Relaxed surfaces of La3Sc2Al3O12 (Ia-3d)

Miller indices refer to the conventional cell with roughly a = 12.7 Å. A slab's termination, or an adsorbate's site, needn't be the most stable one. Unless it was free, the lattice is the bulk crystal's, which may come from another functional.

A (110) slab (24 Al, 24 La, 96 O and 16 Sc atoms), relaxed in r2SCAN with the first 94 atoms held:
160
Lattice="11.0181 0 0 -3.6727 10.388 0 0 0 34.4047" pbc="T T F"
O 0.817 2.773 12.175
O 1.02 7.615 12.175
O 6.84 3.747 12.318
O 6.015 6.641 12.318
Al 4.591 0.649 12.9
O 3.603 2.14 12.947
La 4.591 4.545 12.9
La 8.264 5.843 12.9
O -1.767 8.248 12.947
Al -2.755 9.739 12.9
O 9.112 1.893 13.09
O 3.742 8.495 13.09
O 6.326 0.908 13.252
O 6.529 9.48 13.252
O 2.342 4.65 13.882
O -0.506 5.738 13.882
Sc 1.836 2.597 14.024
Sc 7.345 2.597 14.024
Sc 0 7.791 14.024
Sc 5.509 7.791 14.024
O 1.331 0.544 14.167
O 0.506 9.844 14.167
O 8.365 4.286 14.797
O 4.489 6.102 14.797
O 5.579 3.301 14.959
O 7.276 7.087 14.959
La 10.1 0.649 15.149
O 0.07 3.054 15.102
Al -0.918 4.545 15.149
Al 2.755 5.843 15.149
O 1.767 7.334 15.102
La 2.755 9.739 15.149
O 7.851 1.447 15.731
O 5.003 8.941 15.731
O 2.856 2.421 15.874
O -1.02 7.967 15.874
La 2.755 0 16.274
Al 4.591 2.597 16.274
La 6.427 5.194 16.274
Al -2.755 7.791 16.274
O 5.003 0.903 16.673
O -3.167 9.485 16.673
O -0.583 5.1 16.816
O 2.42 5.287 16.816
O 9.998 1.513 17.446
Al 8.264 1.948 17.398
La 0.918 3.246 17.398
La 0.918 7.142 17.398
Al 4.591 8.44 17.398
O 2.856 8.875 17.446
O 4.926 3.763 17.588
O 7.929 6.625 17.588
O 7.929 3.669 17.75
O 4.926 6.718 17.75
O 1.767 1.161 18.38
O 0.07 9.227 18.38
Sc 0 0 18.523
Sc 5.509 0 18.523
Sc -1.836 5.194 18.523
Sc 3.673 5.194 18.523
O 7.276 1.161 18.665
O 5.579 9.227 18.665
O 2.42 3.669 19.295
O -0.583 6.718 19.295
O -0.583 3.763 19.457
O 2.42 6.625 19.457
O 4.489 1.513 19.6
Al 2.755 1.948 19.647
La 6.427 3.246 19.647
La 6.427 7.142 19.647
Al -0.918 8.44 19.647
O -2.653 8.875 19.6
O 4.926 5.1 20.229
O 7.929 5.287 20.229
O 10.512 0.903 20.372
O 2.342 9.485 20.372
La 8.264 0 20.772
Al -0.918 2.597 20.772
La 0.918 5.194 20.772
Al 2.755 7.791 20.772
O 8.365 2.421 21.172
O 4.489 7.967 21.172
O 2.342 1.447 21.314
O -0.506 8.941 21.314
La 4.591 0.649 21.896
O 5.579 3.054 21.944
Al 4.591 4.545 21.896
Al 8.264 5.843 21.896
O 7.276 7.334 21.944
La -2.755 9.739 21.896
O 0.07 3.301 22.087
O 1.767 7.087 22.087
O 2.856 4.286 22.249
O -1.02 6.102 22.249
O 9.663 0.04 8.047
O 3.192 10.348 8.047
La 8.275 1.869 8.375
O -0.92 3.667 8.418
O 2.757 6.721 8.418
La 4.579 8.519 8.375
Al 0.777 3.351 8.568
Al 1.059 7.037 8.568
O 1.171 1.655 8.863
O 0.666 8.733 8.863
O 7.493 3.916 9.428
O 5.361 6.472 9.428
Sc 10.896 0.194 9.579
Sc 9.154 5.036 9.613
Sc 3.701 5.352 9.613
Sc 1.958 10.194 9.579
O 1.933 4.107 9.69
O -0.096 6.281 9.69
O 6.717 1.492 10.287
O 6.138 8.896 10.287
O 9.707 1.509 10.482
O 4.684 3.649 10.476
O 8.171 6.739 10.476
O 3.147 8.879 10.482
Al 6.426 3.217 10.646
Al 6.428 7.171 10.646
La 2.675 1.966 10.708
La -0.839 8.422 10.708
O 4.245 0.129 11.192
O -2.408 10.259 11.192
O -1.324 4.294 11.405
O 3.16 6.094 11.405
La 8.264 0 11.837
Al 10.089 2.613 11.83
Al 2.765 7.775 11.83
La 0.918 5.194 11.881
O 6.874 0.453 22.853
O 5.981 9.935 22.853
Sc 7.362 2.599 23.143
Sc 1.849 2.658 23.073
O 7.833 4.625 23.123
O 5.021 5.763 23.123
Sc -0.013 7.73 23.073
Sc 5.493 7.789 23.143
Al 10.108 0.903 23.849
O 3.584 1.843 23.849
O -1.748 8.545 23.849
Al 2.747 9.485 23.849
O 0.807 0.917 23.886
O 1.029 9.471 23.886
O 9.111 2.207 24.212
O 3.744 8.181 24.212
La -0.855 4.615 24.326
La 2.691 5.773 24.326
O 1.317 3.863 24.561
O 0.519 6.524 24.561
O 6.231 2.817 24.757
O 6.623 7.571 24.757
La 6.427 5.194 25.091
Al 4.518 2.641 25.18
Al -2.682 7.747 25.18
La 2.755 0 25.462
O 4.206 4.357 25.527
O 8.649 6.031 25.527
O 4.102 1.443 26.402
O -2.265 8.945 26.402

A (411) slab (48 Al, 48 La, 192 O and 32 Sc atoms), relaxed in r2SCAN with the first 153 atoms held:
320
Lattice="17.9925 0 0 -8.9963 19.0839 0 0 0 29.9213" pbc="T T F"
O -0.934 8.253 12.111
O 5.27 1.33 12.223
O 3.421 9.209 12.235
O -2.792 14.672 12.165
Al 3.374 7.422 12.289
La 12.37 7.422 12.289
O 9.768 11.141 12.318
Al -7.872 16.963 12.289
La 1.125 16.963 12.289
O 10.703 0.26 12.445
O -3.564 9.007 12.378
O 0.143 11.734 12.528
O 6.347 16.636 12.645
Al 2.249 3.711 12.664
Al 11.245 3.711 12.664
O 6.347 9.87 12.683
La 2.249 13.253 12.664
La 11.245 13.253 12.664
O 0.143 14.771 12.8
O 1.706 7.161 12.883
La 3.374 0 13.039
Al 12.37 0 13.039
La 1.125 9.542 13.039
Al 10.121 9.542 13.039
O 9.768 15.364 13.01
O -3.564 17.498 12.95
O 14.267 6.092 13.105
O 3.421 17.296 13.093
O -2.792 11.833 13.163
O -0.934 18.252 13.217
O 1.849 2.089 13.306
O 4.641 6.685 13.315
Sc 0 1.06 13.414
Sc 8.996 1.06 13.414
O -1.077 2.885 13.372
Sc -4.498 10.602 13.414
Sc 4.498 10.602 13.414
O 16.143 0.031 13.522
O 4.355 14.519 13.512
O -7.919 18.32 13.455
O 9.93 2.952 13.611
O 5.575 3.908 13.734
O 11.788 9.371 13.665
O -5.27 15.113 13.722
Al 5.623 2.12 13.789
La 14.619 2.12 13.789
O -0.772 5.84 13.818
Al -1.125 11.662 13.789
La 7.872 11.662 13.789
O 12.56 3.706 13.877
O 7.29 14.043 13.944
O 8.853 6.433 14.027
O 2.649 11.335 14.145
O 2.649 4.569 14.182
La -2.249 7.952 14.163
La 6.747 7.952 14.163
Al -2.249 17.494 14.163
Al 6.747 17.494 14.163
O 8.853 9.47 14.299
O 7.29 1.86 14.383
O -5.432 12.197 14.45
Al -1.125 4.241 14.538
La 7.872 4.241 14.538
O -0.772 10.063 14.509
La -3.374 13.783 14.538
Al 5.623 13.783 14.538
O 12.722 0.791 14.604
O 5.575 11.995 14.592
O 11.788 6.532 14.662
O 9.93 12.951 14.716
O 4.355 1.384 14.814
O -1.849 15.872 14.805
Sc 4.498 5.301 14.913
Sc 13.494 5.301 14.913
Sc 0 14.843 14.913
Sc 8.996 14.843 14.913
O 1.077 16.668 14.872
O 4.641 9.218 15.012
O -1.077 13.019 14.954
O 1.849 13.814 15.021
O 8.062 16.735 15.11
O 15.201 4.07 15.164
O -3.726 9.811 15.222
O -5.575 17.691 15.234
O 9.768 0.539 15.317
La 1.125 6.361 15.288
Al 10.121 6.361 15.288
Al -5.623 15.903 15.288
La 3.374 15.903 15.288
O 1.706 8.742 15.443
O 5.432 17.489 15.376
O 0.143 1.132 15.527
O 6.347 6.033 15.644
La 2.249 2.651 15.663
La 11.245 2.651 15.663
Al 2.249 12.193 15.663
Al 11.245 12.193 15.663
O -2.649 18.352 15.681
O 0.143 4.169 15.799
O 14.429 6.896 15.949
O -7.29 15.643 15.882
O 9.768 4.762 16.009
Al 3.374 8.482 16.038
La 12.37 8.482 16.038
La -7.872 18.024 16.038
Al 1.125 18.024 16.038
O 3.421 6.694 16.092
O 5.27 14.574 16.104
O 15.201 1.231 16.161
O -0.934 7.65 16.216
O 10.845 10.571 16.304
O -4.355 15.167 16.314
Sc 4.498 0 16.412
Sc 13.494 0 16.412
Sc 0 9.542 16.412
Sc 8.996 9.542 16.412
O 7.919 11.366 16.371
O 4.355 3.917 16.511
O 10.073 7.718 16.454
O 7.147 8.513 16.521
O 0.934 11.434 16.609
O 12.722 4.51 16.721
O -3.421 12.39 16.733
O 2.792 17.853 16.663
La 7.872 1.06 16.787
Al 16.868 1.06 16.787
Al -3.374 10.602 16.787
La 5.623 10.602 16.787
O 8.224 14.322 16.816
O 7.29 3.441 16.943
O 3.564 12.188 16.876
O -0.143 14.915 17.026
O 2.649 0.732 17.143
Al -2.249 6.891 17.162
Al 6.747 6.891 17.162
O 11.645 13.05 17.181
La -2.249 16.433 17.162
La 6.747 16.433 17.162
O -0.143 17.952 17.298
O 12.56 1.595 17.448
O -1.706 10.342 17.381
Al 5.623 3.181 17.537
La 14.619 3.181 17.537
La -1.125 12.723 17.537
Al 7.872 12.723 17.537
O 8.224 18.545 17.508
O 5.575 1.393 17.591
O 3.726 9.273 17.603
O 9.93 2.349 17.715
O 2.792 15.014 17.661
O -1.849 5.27 17.804
O -4.641 9.866 17.813
O 1.077 6.065 17.871
La 6.715 10.214 8.161
O 7.803 8.123 8.263
O 11.654 6.8 8.464
O 2.724 8.284 8.616
Sc 4.505 7.532 9.13
O -5.15 12.098 9.08
O 12.589 0.822 9.23
O 5.924 6.103 9.218
Sc 13.54 7.457 9.192
La 10.109 8.429 9.186
O 5.528 11.797 9.212
O 1.098 2.826 9.359
Al 7.464 6.876 9.442
O 10.557 10.658 9.471
O 9.239 3.22 9.573
La 10.982 4.849 9.584
Al 1.296 8.246 9.565
La 2.029 4.902 9.707
O -2.736 8.117 9.676
Al -6.123 13.373 9.712
Al 3.564 18.228 9.73
O 9.077 6.259 9.836
O 0.679 6.7 9.912
O 5.418 9.049 9.923
O 15.496 1.504 10.024
O 12.495 8.949 10.015
La 3.363 10.743 10.009
Al 12.22 10.693 10.049
O 1.894 17.983 10.005
La 10.379 1.163 10.201
O 6.205 3.113 10.169
O 7.929 9.977 10.167
O 4.908 17.337 10.23
Al 1.433 1.409 10.277
O 0.995 9.724 10.331
O 10.255 13.333 10.284
O 3.051 0.883 10.392
O 1.869 12.272 10.382
Sc 13.652 2.003 10.525
O 13.367 5.938 10.487
Sc 9.087 11.615 10.512
O -1.052 13.466 10.452
Sc 4.548 2.182 10.648
O -1.856 10.684 10.565
Sc -0.018 11.691 10.552
Al 7.9 3.116 10.712
O 3.643 6.607 10.721
O -5.19 14.367 10.742
La -3.182 12.605 10.839
Al 5.727 12.705 10.756
O 5.614 14.438 10.815
La -1.131 3.162 10.859
O -1.09 16.541 10.927
O 11.721 2.944 11.084
O -1.7 5.425 11.054
Al -2.252 9.031 11.086
Al 6.72 9.163 11.138
O 8.804 17.053 11.095
La 6.897 18.465 11.086
O 0.09 1.021 11.26
O 7.186 7.415 11.296
O 7.439 12.519 11.318
La -2.1 18.453 11.276
O 8.216 1.44 11.389
O 3.523 3.721 11.357
O 2.577 15.281 11.532
O 14.537 3.516 11.596
La 5.576 5.199 11.557
Al 14.631 5.28 11.585
O -5.334 11.44 11.603
Al -1.124 14.86 11.568
O 1.001 4.502 11.675
O 4.46 11.887 11.732
La 7.725 14.982 11.688
O 10.053 8.202 11.813
O -6.162 17.077 11.776
O 7.869 4.531 11.858
O 10.811 5.324 11.948
Sc -0.137 6.374 11.937
Sc 4.415 15.834 11.857
O 13.59 0.682 11.968
Sc 9.05 6.344 11.981
Sc -4.58 15.868 12.074
O -0.998 2.43 17.853
Sc 9.037 4.4 17.885
O 8.107 6.113 17.933
O -4.314 17.718 17.914
Sc 0.02 4.236 17.989
Sc -4.519 13.742 17.957
Sc 4.454 13.796 17.953
O 1.882 3.218 18.08
O 12.45 7.117 18.098
O 5.324 18.254 18.097
O 0.716 8.998 18.25
O 6.223 12.584 18.168
Al 12.379 5.371 18.296
O 5.335 6.967 18.252
Al 1.132 14.923 18.32
O 9.059 9.697 18.44
La 10.191 14.807 18.388
O -7.25 17.251 18.421
Al 11.133 1.34 18.451
La 3.598 5.209 18.476
O -2.591 14.474 18.579
Al 2.296 1.546 18.739
O -2.703 7.682 18.684
La 2.274 11.285 18.712
O 10.698 5.058 18.798
O 9.084 12.669 18.797
La 11.189 11.09 18.934
O 5.242 3.998 19.004
Al 0.947 7.391 19.004
O -5.537 15.18 18.981
O 5.431 15.342 19.03
Al -5.54 16.957 19
O 7.769 0.546 19.113
O 6.141 9.826 19.094
O 0.766 13.275 19.092
La 9.9 7.442 19.204
Sc 4.653 8.525 19.234
O 8.065 16.136 19.216
O 13.75 4.812 19.264
Sc 13.374 8.578 19.297
La 3.343 17.119 19.274
Sc -0.088 18.021 19.317
Sc 9.04 18.062 19.328
O 1.105 16.274 19.41
O 1.795 19.07 19.377
O 0.864 0.828 19.515
O 14.873 1.691 19.507
O -4.65 12.386 19.455
O 3.804 12.709 19.545
O -1.823 16.934 19.546
La -1.269 9.444 19.729
Al 5.756 19.008 19.715
La 5.456 0.194 19.826
O 3.641 1.466 19.79
Al 7.855 9.651 19.772
O 11.575 8.984 19.877
O -0.617 4.197 19.959
O 2.489 7.64 19.959
O -1.707 11.881 20
Al 6.863 15.165 19.994
La -2.226 5.749 20.078
O -0.352 7.307 20.181
Al -2.322 15.354 20.195
La 17.008 1.943 20.312
O 7.43 18.742 20.293
O 8.158 8.091 20.398
O -3.439 9.846 20.471
O -5.081 17.665 20.512
O 3.787 9.875 20.64
Al -3.478 11.634 20.575
La 5.696 11.854 20.563
O 10.092 14.546 20.686
O 4.584 18.199 20.68
Al 2.242 9.156 20.819
O 0.973 10.309 20.814
O 7.809 11.075 20.809
Sc 9.077 12.829 20.835
Sc -0.265 12.931 20.82
O 10.835 12.015 20.987
O 7.042 13.822 21.006
O -1.02 14.549 21.07
O -3.753 15.368 21.174
La -5.534 13.92 21.338
O -3.87 12.487 22.01

A (332) slab (48 Al, 48 La, 192 O and 32 Sc atoms), relaxed in r2SCAN with the first 144 atoms held:
320
Lattice="17.9925 0 0 0 21.0981 0 0 0 28.1676" pbc="T T F"
Sc 0 1.918 11.889
Sc 8.996 1.918 11.889
La 6.747 7.193 11.889
La 15.743 7.193 11.889
Sc 0 12.467 11.889
Sc 8.996 12.467 11.889
La 2.249 17.742 11.889
La 11.245 17.742 11.889
O 15.344 4.791 12.21
Al 1.125 5.275 12.228
La 10.121 5.275 12.228
O 2.649 15.34 12.21
La 7.872 15.824 12.228
Al 16.868 15.824 12.228
O 5.432 9.204 12.395
O 12.417 9.448 12.352
O 12.56 19.753 12.395
O 5.575 19.997 12.352
O 10.845 1.117 12.544
O 3.726 2.954 12.535
O 2.792 5.84 12.547
O 7.147 11.666 12.544
O 14.267 13.503 12.535
O 15.201 16.389 12.547
La 5.623 1.439 12.906
Al 14.619 1.439 12.906
O 0.772 3.637 12.857
Al 3.374 11.988 12.906
La 12.37 11.988 12.906
O 17.22 14.186 12.857
O 16.286 2.044 13.139
O 13.352 2.686 13.104
O 17.85 6.221 13.063
O 8.062 8.863 13.118
O 1.706 12.593 13.139
O 4.641 13.235 13.104
O 0.143 16.77 13.063
O 9.93 19.412 13.118
O 7.919 0.605 13.156
Sc 4.498 4.795 13.245
Sc 13.494 4.795 13.245
Al 6.747 10.07 13.245
Al 15.743 10.07 13.245
O 10.073 11.154 13.156
Sc 4.498 15.344 13.245
Sc 13.494 15.344 13.245
Al 2.249 20.619 13.245
Al 11.245 20.619 13.245
O 1.077 8.985 13.334
O 16.915 19.534 13.334
O 0.934 0.727 13.372
O 9.139 3.369 13.426
O 13.637 6.905 13.386
O 10.703 7.546 13.351
O 17.058 11.276 13.372
O 8.853 13.918 13.426
O 4.355 17.454 13.386
O 7.29 18.095 13.351
O 8.224 5.953 13.633
La 3.374 8.152 13.584
Al 12.37 8.152 13.584
O 9.768 16.502 13.633
Al 5.623 18.701 13.584
La 14.619 18.701 13.584
O 6.204 3.75 13.943
O 16.143 8.473 13.946
O 11.788 14.3 13.943
O 1.849 19.022 13.946
O 5.27 6.636 13.955
O 12.722 17.185 13.955
O 14.571 0.142 14.138
O 3.564 0.386 14.095
O 3.421 10.691 14.138
O 14.429 10.935 14.095
Al 7.872 4.316 14.262
La 16.868 4.316 14.262
O 11.645 4.799 14.28
La 1.125 14.865 14.262
Al 10.121 14.865 14.262
O 6.347 15.348 14.28
La 2.249 2.398 14.601
La 11.245 2.398 14.601
Sc 0 7.672 14.601
Sc 8.996 7.672 14.601
La 6.747 12.947 14.601
La 15.743 12.947 14.601
Sc 0 18.221 14.601
Sc 8.996 18.221 14.601
Al 7.872 0.48 14.94
La 16.868 0.48 14.94
O 6.347 10.545 14.923
La 1.125 11.029 14.94
Al 10.121 11.029 14.94
O 11.645 21.094 14.923
O 3.564 4.409 15.107
O 14.571 4.653 15.064
O 14.429 14.958 15.107
O 3.421 15.202 15.064
O 12.722 8.708 15.247
O 5.27 19.257 15.247
O 6.204 1.045 15.259
O 1.849 6.871 15.256
O 11.788 11.594 15.259
O 16.143 17.42 15.256
Al 5.623 7.193 15.618
La 14.619 7.193 15.618
O 9.768 9.391 15.57
La 3.374 17.742 15.618
Al 12.37 17.742 15.618
O 8.224 19.94 15.57
O 9.139 1.426 15.776
O 0.934 4.068 15.831
O 4.355 8.44 15.817
O 8.853 11.975 15.776
O 17.058 14.617 15.831
O 13.637 18.989 15.817
O 16.915 6.359 15.869
O 7.29 7.798 15.851
O 1.077 16.908 15.869
O 10.703 18.347 15.851
Sc 4.498 0 15.957
Sc 13.494 0 15.957
O 7.919 4.19 16.046
Al 2.249 5.275 15.957
Al 11.245 5.275 15.957
Sc 4.498 10.549 15.957
Sc 13.494 10.549 15.957
O 10.073 14.739 16.046
Al 6.747 15.824 15.957
Al 15.743 15.824 15.957
O 13.352 2.11 16.098
O 16.286 2.751 16.064
O 9.93 6.481 16.084
O 0.143 9.123 16.139
O 4.641 12.659 16.098
O 1.706 13.3 16.064
O 8.062 17.03 16.084
O 17.85 19.672 16.139
O 0.772 1.158 16.345
La 5.623 3.357 16.296
Al 14.619 3.357 16.296
O 17.22 11.707 16.345
Al 3.374 13.906 16.296
La 12.37 13.906 16.296
O 2.007 6.908 8.499
O 0.382 8.943 8.543
O 15.954 17.438 8.508
O 17.575 19.466 8.52
O 3.274 9.903 8.672
O 14.689 20.428 8.68
Al 2.109 8.635 8.866
O 11.531 14.253 8.869
Al 15.853 19.165 8.859
La 1.043 3.604 9.066
La 16.935 14.159 9.069
La 11.236 12.049 9.153
La 15.58 1.39 9.349
Sc 9.005 17.339 9.318
Sc 0.104 6.911 9.445
La 2.415 11.913 9.377
Sc 17.88 17.46 9.453
O 3.204 3.664 9.611
O 14.804 14.256 9.648
La 1.149 20.732 9.552
O 11.903 0.162 9.695
O 14.527 3.331 9.714
O 16.458 5.787 9.734
O 11.635 9.894 9.72
La 16.744 10.13 9.655
O 6.019 10.906 9.722
O 3.495 13.909 9.741
O 1.572 16.382 9.771
O 9.86 18.983 9.938
Al 10.335 20.671 9.851
Al 7.607 10.33 9.965
O 9.033 11.291 10.108
La 14.385 16.568 10.14
O 4.343 18.296 10.143
La 3.556 6.034 10.157
O 5.045 7.69 10.164
O 7.226 17.593 10.155
O 12.845 18.242 10.164
O 17.115 3.087 10.336
O 13.826 7.608 10.292
O 7.947 8.727 10.328
O 0.875 13.657 10.315
O 8.949 0.36 10.413
Al 5.561 17.147 10.43
Sc 13.435 20.108 10.446
O 1.636 1.815 10.516
Al 15.765 4.317 10.521
O 1.068 5.417 10.477
Sc 4.59 9.559 10.457
O 13.493 11.719 10.464
O 16.352 12.386 10.5
Al 11.198 14.795 10.468
Al 2.225 14.868 10.519
O 16.93 15.977 10.478
O 9.878 16.083 10.484
O 4.391 1.038 10.553
Al 12.528 6.532 10.602
O 10.919 7.02 10.576
O 2.4 8.517 10.74
Sc 13.329 9.6 10.651
O 15.577 19.04 10.745
O 17.326 0.187 10.844
La 12.316 2.509 10.85
O 0.655 10.752 10.85
La 5.641 13.067 10.842
Sc 4.413 20.218 10.801
Al 3.334 2.42 10.865
O 10.255 3.196 10.918
O 8.075 5.38 10.906
O 17.635 8.218 10.898
Al 14.656 12.974 10.866
O 0.361 18.774 10.89
O 7.712 13.886 10.955
Al 6.904 4.186 11.073
O 14.34 0.797 11.239
O 3.648 11.376 11.24
O 10.845 13.205 11.215
O 7.078 2.517 11.274
O 12.589 4.977 11.345
O 5.491 15.708 11.332
O 5.405 5 11.356
La 10.052 9.021 11.43
O 12.455 15.662 11.38
O 15.357 9.692 11.511
O 2.609 20.178 11.538
Al 0.99 9.15 11.613
Al 16.995 19.691 11.608
La 8.008 19.803 11.785
O 3.746 1.883 16.535
O 15.159 9.465 16.572
O 2.822 20.032 16.622
O 10.878 3.731 16.695
O 2.644 10.353 16.672
O 14.166 12.378 16.653
O 7.112 14.252 16.674
O 5.416 16.668 16.736
O 15.395 20.867 16.677
O 5.598 5.869 16.778
O 12.569 6.131 16.754
La 7.841 10.184 16.897
O 12.46 16.49 16.874
Al 1.158 20.578 16.921
Al 16.841 10.078 16.98
La 10.037 20.605 17.244
Sc 9.045 2.8 17.33
La 11.379 8.151 17.334
Sc 0.071 3.129 17.437
O 2.825 5.837 17.5
La 2.049 8.189 17.511
Sc 9.104 13.324 17.457
Sc 17.716 13.643 17.534
O 15.433 16.428 17.55
La 6.753 18.749 17.52
La 15.956 18.847 17.468
O 12.557 10.046 17.64
La 7.82 6.09 17.662
Al 16.952 6.25 17.718
Al 1.12 16.809 17.7
La 10.008 16.763 17.657
O 5.422 20.784 17.776
O 7.126 2.229 17.941
O 14.1 3.922 17.875
O 5.527 10.327 17.861
O 10.939 12.554 17.913
O 3.868 14.45 17.89
O 12.626 20.939 17.915
O 15.244 6.818 18.01
O 2.8 17.267 17.962
O 17.08 4.6 18.188
O 0.507 15.311 18.221
O 10.302 1.592 18.289
Al 3.211 2.291 18.289
O 0.204 7.277 18.325
O 7.765 12.033 18.257
La 5.677 13.031 18.324
La 12.372 2.443 18.363
O 1.692 3.058 18.418
Al 14.438 12.884 18.436
O 13.453 14.382 18.447
Sc 13.761 16.309 18.412
O 0.23 18.311 18.412
O 8.052 20.558 18.368
Sc 4.486 5.721 18.515
Sc 13.555 5.795 18.538
Sc 4.521 16.316 18.52
O 0.905 19.644 18.549
Al 6.735 0.575 18.631
O 4.537 3.542 18.634
O 16.113 13.263 18.56
O 11.044 18.713 18.616
Al 12.62 19.332 18.556
Al 5.651 8.851 18.722
O 16.643 9.954 18.696
Al 11.811 11.26 18.672
O 9.009 4.303 18.932
O 9.022 14.806 18.868
O 8.078 17.314 18.921
O 4.409 7.761 19.007
O 7.405 8.63 19.015
La 14.649 9.258 19.005
O 13.95 18.348 18.952
O 3.132 0.778 19.134
O 12.842 7.593 19.064
O 5.118 18.142 19.101
La 3.457 19.769 19.092
O 10.389 9.966 19.199
Al 10.372 5.25 19.339
O 6.376 5.501 19.341
O 9.831 6.938 19.302
Al 7.636 15.72 19.28
O 13.426 11.675 19.357
O 11.943 4.678 19.517
O 6.061 15.117 19.491
Sc 9.2 8.701 19.89
La 6.502 3.26 20.028
O 6.337 1.139 20.222

A (110) slab (24 Al, 24 La, 96 O and 16 Sc atoms), relaxed in r2SCAN:
160
Lattice="11.0181 0 0 -3.6727 10.388 0 0 0 33.6325" pbc="T T F"
O 7.629 2.95 8.054
Sc 8.787 4.723 8.129
O 1.738 3.955 8.358
O 6.033 8.247 8.401
O 6.853 5.464 8.504
O -1.089 6.326 8.62
O 2.659 9.012 8.739
Al 6.399 3.766 8.944
La 2.672 2.11 8.952
O 4.75 3.321 9.005
La -0.072 8.583 9.048
O 9.601 1.029 9.054
Al 5.666 6.728 9.103
Sc 6.851 9.72 9.27
La 7.151 0.597 9.35
O 3.943 6.416 9.494
O -2.162 10.109 9.478
O 4.347 0.303 9.597
O 9.599 3.986 9.752
La 0.787 5.058 9.957
Al 3.037 7.851 10.002
Al 10.008 2.316 10.212
O 1.337 7.424 10.509
O 0.716 2.569 10.591
O 6.859 3.821 10.699
O 6.172 6.593 10.808
O -1.402 8.198 11.124
La 4.57 4.482 11.212
La 8.359 5.938 11.175
Al 4.503 0.786 11.278
O 3.492 2.229 11.29
O 3.929 8.744 11.27
O 6.922 9.391 11.309
Al -2.329 9.695 11.257
O 6.228 1.089 11.512
O 9.022 1.767 11.546
O 2.352 4.697 12.169
O -0.457 5.741 12.22
Sc 5.574 7.859 12.259
Sc 1.811 2.647 12.378
Sc 7.388 2.673 12.356
Sc 0.17 7.715 12.379
O 0.564 9.853 12.443
O 1.493 0.514 12.532
O 8.393 4.385 13.081
O 4.53 6.176 13.057
O 7.387 7.176 13.23
O 5.582 3.363 13.275
La 10.141 0.648 13.376
O 0.057 3.063 13.439
Al 2.818 5.874 13.443
O 1.895 7.396 13.43
La 2.864 9.814 13.35
Al -0.896 4.575 13.482
O 7.887 1.472 14.042
O 5.103 8.995 13.986
O 2.889 2.469 14.205
O -0.92 7.986 14.161
La 6.457 5.275 14.531
La 2.839 0.032 14.611
Al 4.626 2.648 14.596
Al -2.659 7.828 14.571
O 5.062 0.957 14.97
O -3.071 9.507 14.992
O -0.519 5.149 15.128
O 2.483 5.32 15.11
O 10.067 1.522 15.706
Al 8.336 1.977 15.685
La 0.964 3.277 15.722
La 1.012 7.19 15.726
Al 4.663 8.492 15.657
O 2.935 8.939 15.689
O 4.99 3.815 15.897
O 7.991 6.662 15.875
O 8 3.705 16.027
O 4.986 6.768 16.021
O 1.84 1.198 16.676
O 0.147 9.259 16.699
Sc 0.083 0.038 16.82
Sc 5.592 0.038 16.813
Sc -1.778 5.23 16.812
Sc 3.731 5.23 16.821
O 5.656 9.259 16.934
O 7.349 1.198 16.956
O 2.491 3.705 17.605
O -0.523 6.768 17.611
O -0.519 3.815 17.736
O 2.482 6.662 17.757
O 4.558 1.522 17.926
Al 2.827 1.977 17.948
La 6.474 3.277 17.91
La 6.521 7.19 17.906
O -2.574 8.939 17.944
Al -0.846 8.492 17.976
O 4.99 5.149 18.504
O 7.992 5.32 18.522
O 2.438 9.507 18.64
O 10.571 0.957 18.663
La 8.349 0.032 19.021
Al -0.883 2.648 19.037
La 0.948 5.275 19.102
Al 2.85 7.828 19.062
O 8.398 2.469 19.428
O 4.589 7.986 19.472
O 2.378 1.472 19.591
O -0.407 8.995 19.646
O 5.566 3.063 20.194
Al 4.613 4.575 20.15
Al 8.327 5.874 20.189
O 7.404 7.396 20.202
La 4.632 0.648 20.257
La -2.645 9.814 20.282
O 0.073 3.363 20.357
O 1.878 7.176 20.402
O 2.884 4.385 20.551
O -0.979 6.176 20.576
O 7.002 0.514 21.1
O 6.073 9.853 21.19
Sc 7.321 2.647 21.255
Sc 1.879 2.673 21.277
Sc 5.679 7.715 21.253
O 5.052 5.741 21.412
Sc 0.064 7.859 21.373
O 7.861 4.697 21.464
O 0.719 1.089 22.12
O 3.513 1.767 22.087
O 9.001 2.229 22.343
O 1.413 9.391 22.324
Al 10.012 0.786 22.355
La -0.939 4.482 22.421
O -1.58 8.744 22.362
Al 3.18 9.695 22.375
La 2.85 5.938 22.458
O 4.107 8.198 22.509
O 0.663 6.593 22.825
O 1.35 3.821 22.933
O 6.225 2.569 23.042
O 6.846 7.424 23.123
Al 4.499 2.316 23.42
Al -2.472 7.851 23.63
La 6.296 5.058 23.675
O 4.09 3.986 23.881
O 9.856 0.303 24.036
O -1.566 6.416 24.139
O 3.347 10.109 24.154
La 1.642 0.597 24.282
Sc 1.342 9.72 24.362
Al 0.157 6.728 24.53
O 4.092 1.029 24.579
O -0.759 3.321 24.627
La 5.437 8.583 24.585
La 8.181 2.11 24.681
Al 0.89 3.766 24.689
O -2.85 9.012 24.894
O 4.42 6.326 25.012
O 1.344 5.464 25.128
O 0.524 8.247 25.232
O 7.247 3.955 25.274
Sc 3.278 4.723 25.504
O 2.12 2.95 25.578
